Relaxed crystal structures

Mg3Pt4In8 (Pm-3m), relaxed in r2SCAN+rVV10:
{"group": "Pm-3m", "cell": {"a": 6.604}, "sites": [["Pt", "1a", 0, 0, 0], ["Pt", "3c", 0, 0.5, 0.5], ["In", "8g", 0.2614, 0.2614, 0.2614], ["Mg", "3d", 0.5, 0, 0]]}

Pt2AuIn3Sn3 (P3m1), relaxed in r2SCAN+rVV10:
{"group": "P3m1", "cell": {"a": 4.558, "c": 11.218}, "sites": [["Au", "1a", 0, 0, 0], ["Pt", "1c", "2/3", "1/3", 0.3351], ["Pt", "1b", "1/3", "2/3", 0.6647], ["In", "1a", 0, 0, 0.2583], ["In", "1c", "2/3", "1/3", 0.5819], ["In", "1b", "1/3", "2/3", 0.9092], ["Sn", "1a", 0, 0, 0.7415], ["Sn", "1c", "2/3", "1/3", 0.0909], ["Sn", "1b", "1/3", "2/3", 0.4185]]}

Pt3AuIn7Sn (R3m), relaxed in r2SCAN+rVV10:
{"group": "R3m", "cell": {"a": 9.059, "c": 11.129}, "sites": [["Au", "3a", 0, 0, 0], ["Pt", "9b", 0.1647, -0.1647, 0.3327], ["Sn", "3a", 0, 0, 0.2534], ["In", "3a", 0, 0, 0.7457], ["In", "9b", 0.1684, -0.1684, 0.0851], ["In", "9b", -0.1691, 0.1691, 0.9151]]}

In2SnSe3 (P-3m1), relaxed in r2SCAN+rVV10:
{"group": "P-3m1", "cell": {"a": 4.146, "c": 10.262}, "sites": [["Sn", "1a", 0, 0, 0], ["Se", "2d", "1/3", "2/3", 0.1725], ["In", "2d", "2/3", "1/3", 0.3375], ["Se", "1b", 0, 0, 0.5]]}

In4S5 (R-3m), relaxed in r2SCAN+rVV10:
{"group": "R-3m", "cell": {"a": 3.867, "c": 46.226}, "sites": [["S", "3a", 0, 0, 0], ["In", "6c", 0, 0, 0.2976], ["S", "6c", 0, 0, 0.4021], ["In", "6c", 0, 0, 0.1091], ["S", "6c", 0, 0, 0.1988]]}

In4S5 (R-3m), relaxed in r2SCAN:
{"group": "R-3m", "cell": {"a": 3.884, "c": 47.1}, "sites": [["S", "3a", 0, 0, 0], ["In", "6c", 0, 0, 0.2981], ["S", "6c", 0, 0, 0.4011], ["In", "6c", 0, 0, 0.1076], ["S", "6c", 0, 0, 0.2009]]}

In4S5 (P-3m1), relaxed in r2SCAN+rVV10:
{"group": "P-3m1", "cell": {"a": 3.983, "c": 16.083}, "sites": [["S", "1a", 0, 0, 0], ["In", "2d", "1/3", "2/3", 0.0987], ["S", "2d", "2/3", "1/3", 0.19], ["In", "2d", "2/3", "1/3", 0.3414], ["S", "2d", "1/3", "2/3", 0.4064]]}

In2S3 (R-3m), relaxed in r2SCAN+rVV10:
{"group": "R-3m", "cell": {"a": 3.801, "c": 26.877}, "sites": [["S", "3a", 0, 0, 0], ["In", "6c", 0, 0, 0.3995], ["S", "6c", 0, 0, 0.2217]]}

In4S5 (I4/m), relaxed in r2SCAN:
{"group": "I4/m", "cell": {"a": 8.583, "c": 5.463}, "sites": [["In", "8h", 0.4038, 0.2077, 0], ["S", "8h", 0.1025, 0.3067, 0], ["S", "2b", 0, 0, 0.5]]}

In4S5 (C2/m), relaxed in r2SCAN+rVV10:
{"group": "C2/m", "cell": {"a": 12.785, "b": 3.812, "c": 9.421, "beta": 119}, "sites": [["In", "4i", 0.2026, 0, 0.8115], ["In", "4i", 0.3998, 0, 0.608], ["S", "4i", 0.2026, 0, 0.3023], ["S", "4i", 0.3938, 0, 0.1042], ["S", "2c", 0, 0, 0.5]]}

In6HfS8 (Fm-3m), relaxed in r2SCAN+rVV10:
{"group": "Fm-3m", "cell": {"a": 11.104}, "sites": [["Hf", "4a", 0, 0, 0], ["In", "24d", 0, 0.25, 0.25], ["S", "8c", 0.25, 0.25, 0.25], ["S", "24e", 0.2322, 0, 0]]}

In6SnS8 (Fm-3m), relaxed in r2SCAN+rVV10:
{"group": "Fm-3m", "cell": {"a": 10.992}, "sites": [["Sn", "4a", 0, 0, 0], ["In", "24d", 0, 0.25, 0.25], ["S", "8c", 0.25, 0.25, 0.25], ["S", "24e", 0.2554, 0, 0]]}
